Relaxed surfaces of PdSnF6 (R-3)

Miller indices refer to the conventional cell with roughly a = 5.0 Å, c = 14.7 Å. A slab's termination, or an adsorbate's site, needn't be the most stable one. Unless it was free, the lattice is the bulk crystal's, which may come from another functional.

A (0001) slab (48 F, 8 Pd and 8 Sn atoms, net moment 4 μB), relaxed in r2SCAN+rVV10:
64
Lattice="5.0707 0 0 0 8.7826 0 0 0 33.6822" pbc="T T F"
F 3.232 0.498 7.997
F 4.007 6.524 8.29
Pd 4.914 8.313 8.282
F 0.804 1.3 8.396
F 0.755 4.294 8.442
F 3.184 3.149 8.467
F 1.354 7.113 8.674
Sn 2.486 1.699 9.461
Sn 0.215 5.653 9.632
F 1.917 0.131 10.555
F 4.132 1.513 10.579
F 1.653 2.887 10.788
F 4.211 4.453 10.764
F 4.503 7.096 10.783
F 1.761 5.677 10.852
Pd 2.647 7.332 11.924
Pd 4.991 2.893 12.036
F 3.546 0.033 13.203
F 0.891 7.417 13.222
F 0.852 1.388 13.267
F 3.252 2.98 13.295
F 0.853 4.383 13.32
F 3.322 5.781 13.282
Sn 2.486 4.404 14.427
Sn 0.053 8.766 14.397
F 4.31 1.373 15.543
F 4.271 7.388 15.52
F 1.707 3.011 15.592
F 4.098 4.383 15.572
F 1.71 5.808 15.575
F 1.646 8.757 15.561
Pd 2.571 1.464 16.831
Pd 5.035 5.854 16.851
F 0.826 1.511 18.107
F 3.508 2.935 18.111
F 0.829 4.308 18.09
F 3.296 5.945 18.139
F 0.889 7.345 18.121
F 3.335 8.713 18.162
Sn 0.049 2.915 19.256
Sn 2.482 7.335 19.285
F 4.284 1.538 20.4
F 1.682 2.936 20.362
F 4.354 4.339 20.387
F 1.683 5.931 20.415
F 4.06 7.286 20.479
F 1.644 8.684 20.46
Pd 2.615 4.426 21.646
Pd 4.959 8.769 21.758
F 0.775 1.642 22.83
F 3.103 0.223 22.9
F 3.395 2.865 22.918
F 0.883 4.432 22.895
F 3.474 5.806 23.103
F 0.618 7.188 23.128
Sn 2.32 1.666 24.05
Sn 0.049 5.62 24.221
F 1.181 0.206 25.009
F 1.78 3.025 25.24
F 4.422 4.17 25.216
F 1.731 6.019 25.286
F 3.599 0.795 25.392
Pd 2.692 7.789 25.4
F 4.374 6.821 25.685

A (01-12) slab (36 F, 6 Pd and 6 Sn atoms), relaxed in r2SCAN+rVV10:
48
Lattice="5.0707 0 0 0 11.3311 0 0 0 25.3528" pbc="T T F"
F 0.875 4.875 7.189
F 0.875 10.542 7.189
F 4.236 1.163 8.31
F 3.468 4.115 8.347
F 4.236 6.828 8.31
F 3.468 9.781 8.347
Sn 0.031 5.117 8.875
Sn 0.031 10.783 8.875
Pd 2.544 2.302 8.955
Pd 2.544 7.967 8.956
F 1.586 0.5 9.562
F 0.821 3.411 9.556
F 1.586 6.165 9.561
F 0.821 9.077 9.556
F 4.295 5.368 10.672
F 4.295 11.033 10.672
F 3.367 2.551 10.901
F 3.368 8.217 10.901
F 0.922 1.87 12.085
F 1.759 4.544 12.082
F 0.922 7.535 12.085
F 1.759 10.21 12.082
Pd 0 0 12.676
Sn 2.535 2.833 12.676
Pd 0 5.666 12.676
Sn 2.535 8.498 12.676
F 3.311 1.121 13.271
F 4.149 3.796 13.268
F 3.311 6.787 13.271
F 4.149 9.462 13.268
F 1.703 3.114 14.452
F 1.703 8.78 14.452
F 0.775 0.298 14.681
F 0.775 5.963 14.681
F 4.25 2.254 15.797
F 3.485 5.166 15.791
F 4.25 7.92 15.796
F 3.485 10.831 15.791
Pd 2.526 3.364 16.397
Pd 2.527 9.029 16.398
Sn 5.04 0.548 16.478
Sn 5.04 6.214 16.478
F 1.603 1.55 17.006
F 0.835 4.503 17.043
F 1.603 7.216 17.006
F 0.835 10.168 17.042
F 4.196 0.789 18.164
F 4.196 6.456 18.164

A (10-11) slab (36 F, 6 Pd and 6 Sn atoms), relaxed in r2SCAN+rVV10:
48
Lattice="5.0707 0 0 0 10.1332 0 0 0 26.8922" pbc="T T F"
F 1.828 8.942 7.548
F 0.413 1.867 7.812
F 3.908 4.233 7.787
F 3.814 7.093 8.155
Pd 2.616 5.579 8.509
F 1.44 4.093 8.939
Sn 2.815 8.62 9.122
F 4.296 9.8 9.073
Sn 4.838 3.016 9.152
F 1.411 6.949 9.385
F 3.133 2.136 9.549
F 1.692 9.673 10.348
F 4.318 4.545 10.35
F 3.524 7.646 10.735
F 0.597 2.257 10.78
Pd 0.079 6.34 11.249
Pd 2.434 1.267 11.381
F 1.725 5.049 11.746
F 4.241 0.147 11.844
F 0.81 8.025 12.371
F 3.323 2.902 12.498
F 4.124 5.557 13.025
F 1.611 0.478 13.198
Sn 2.539 4.432 13.442
Sn 0.005 9.497 13.44
F 3.468 8.383 13.683
F 0.954 3.307 13.86
F 1.755 5.961 14.386
F 4.269 0.836 14.509
F 0.839 8.713 15.036
F 3.353 3.815 15.139
Pd 2.646 7.595 15.5
Pd 4.999 2.521 15.632
F 1.555 1.215 16.142
F 4.483 6.605 16.105
F 0.76 4.315 16.535
F 3.387 9.323 16.532
F 1.948 6.724 17.333
F 3.666 1.913 17.494
Sn 0.243 5.846 17.732
Sn 2.262 0.243 17.756
F 0.781 9.197 17.806
F 3.642 4.77 17.954
Pd 2.464 3.283 18.372
F 1.262 1.771 18.72
F 1.174 4.629 19.098
F 4.674 6.998 19.073
F 3.248 10.057 19.332

A (11-23) slab (60 F, 10 Pd and 10 Sn atoms), relaxed in r2SCAN+rVV10 with the first 30 atoms held:
80
Lattice="8.7826 0 0 -2.9275 10.9464 0 0 0 25.7822" pbc="T T F"
F 7.301 3.135 11.536
F 5.837 8.609 11.536
F 1.545 3.186 11.634
F 0.081 8.66 11.634
F 4.328 3.201 11.661
F 2.864 8.674 11.661
Pd 0 4.698 11.768
Pd -1.464 10.171 11.768
F -0.081 0.736 11.901
F 5.919 0.722 11.874
F -1.545 6.209 11.901
F 4.455 6.195 11.874
F 2.945 0.787 11.999
F 1.482 6.26 11.999
Sn 2.928 2.548 12.891
Sn 1.464 8.022 12.891
F 2.91 4.31 13.783
F 1.446 9.783 13.783
F -0.064 4.375 13.908
F 5.936 4.361 13.881
F -1.527 9.848 13.908
F 4.473 9.834 13.881
Pd 5.855 0.399 14.015
Pd 4.391 5.872 14.015
F 1.527 1.896 14.121
F 4.31 1.91 14.148
F 0.064 7.369 14.121
F 2.846 7.383 14.148
F 7.337 1.961 14.246
F 5.873 7.434 14.246
F 1.774 4.4 7.078
F -0.019 6.442 7.143
F 0.178 10.014 7.114
F 2.771 7.358 7.349
F 1.478 1.477 7.371
F 4.169 1.807 7.544
Sn 1.534 6.137 8.164
Pd 0.853 3.128 8.274
Sn 2.998 0.477 8.368
F 0.318 4.771 9.335
F 2.9 5.169 9.291
F 6.013 2.132 9.419
F -1.527 7.394 9.429
F 4.402 7.511 9.449
F 0.026 1.858 9.509
Pd 4.339 3.516 9.513
Pd 2.883 8.983 9.531
F 1.522 10.628 9.508
F 1.342 7.485 9.587
F -1.241 10.556 9.593
F 2.86 1.995 9.689
F 5.798 5.057 9.717
F 4.361 10.574 9.704
Sn 5.866 6.853 10.607
Sn 7.299 1.348 10.668
Sn 7.338 3.749 15.114
Sn 5.845 9.19 15.175
F 0.057 0.04 16.066
F 2.993 3.102 16.095
F -1.433 5.469 16.078
F 4.169 5.486 16.188
F 1.586 8.558 16.196
Pd 1.516 1.58 16.268
F 5.829 3.24 16.274
F 1.406 5.415 16.271
Pd 0.045 7.059 16.25
F -1.475 8.532 16.333
F 5.536 0.327 16.447
F -0.158 2.964 16.363
F 4.454 8.649 16.353
F 0.027 10.873 16.489
Sn 2.856 4.622 17.414
Pd 5 1.97 17.507
Sn 1.393 9.907 17.617
F 1.684 3.296 18.241
F 4.375 3.621 18.411
F 0.156 8.687 18.434
F 2.946 9.606 18.639
F 4.077 0.698 18.702
F 2.749 6.034 18.665

A (01-12) slab (60 F, 10 Pd and 10 Sn atoms), relaxed in r2SCAN+rVV10 with the first 28 atoms held:
80
Lattice="5.0707 0 0 0 11.3311 0 0 0 32.8721" pbc="T T F"
F 3.323 1.126 13.282
F 4.142 3.806 13.285
F 3.323 6.792 13.282
F 4.142 9.472 13.285
F 1.717 3.101 14.453
F 1.717 8.767 14.453
F 0.819 0.295 14.659
F 0.819 5.961 14.659
F 4.283 2.27 15.83
F 3.464 5.256 15.828
F 4.283 7.935 15.83
F 3.464 10.921 15.828
Sn 0 0.564 16.436
Pd 2.535 3.396 16.436
Sn 0 6.229 16.436
Pd 2.535 9.062 16.436
F 1.607 1.537 17.044
F 0.788 4.523 17.042
F 1.607 7.203 17.044
F 0.788 10.188 17.042
F 4.252 0.832 18.213
F 4.252 6.498 18.213
F 3.354 3.692 18.419
F 3.354 9.357 18.419
F 1.747 0.001 19.59
F 0.929 2.986 19.587
F 1.747 5.666 19.59
F 0.929 8.652 19.587
F 0.874 4.88 7.183
F 0.874 10.546 7.183
F 4.234 1.166 8.309
F 3.467 4.116 8.344
F 4.234 6.831 8.309
F 3.467 9.781 8.344
Sn 0.03 5.12 8.87
Sn 0.03 10.785 8.87
Pd 2.545 2.305 8.962
Pd 2.546 7.97 8.962
F 1.584 0.501 9.561
F 0.819 3.414 9.554
F 1.584 6.166 9.56
F 0.819 9.08 9.553
F 4.288 5.369 10.664
F 4.288 11.034 10.665
F 3.371 2.552 10.908
F 3.372 8.218 10.909
F 0.927 1.866 12.076
F 1.76 4.543 12.074
F 0.927 7.532 12.076
F 1.76 10.208 12.074
Sn 2.535 2.833 12.683
Pd 0.002 5.664 12.661
Sn 2.535 8.499 12.683
Pd 0.002 11.33 12.661
Pd 5.069 1.129 20.211
Sn 2.536 3.96 20.189
Pd 5.069 6.794 20.211
Sn 2.536 9.625 20.189
F 3.31 2.25 20.798
F 4.144 4.926 20.796
F 3.31 7.916 20.798
F 4.143 10.592 20.796
F 1.699 4.241 21.964
F 1.699 9.906 21.964
F 0.782 1.424 22.208
F 0.782 7.09 22.208
F 3.487 0.627 23.312
F 4.252 3.379 23.318
F 3.487 6.292 23.312
F 4.252 9.044 23.319
Pd 2.525 4.488 23.91
Pd 2.525 10.154 23.91
Sn 5.041 1.673 24.002
Sn 5.041 7.339 24.002
F 1.604 2.677 24.528
F 1.604 8.343 24.528
F 0.837 5.627 24.563
F 0.837 11.293 24.563
F 4.197 1.913 25.689
F 4.197 7.578 25.689
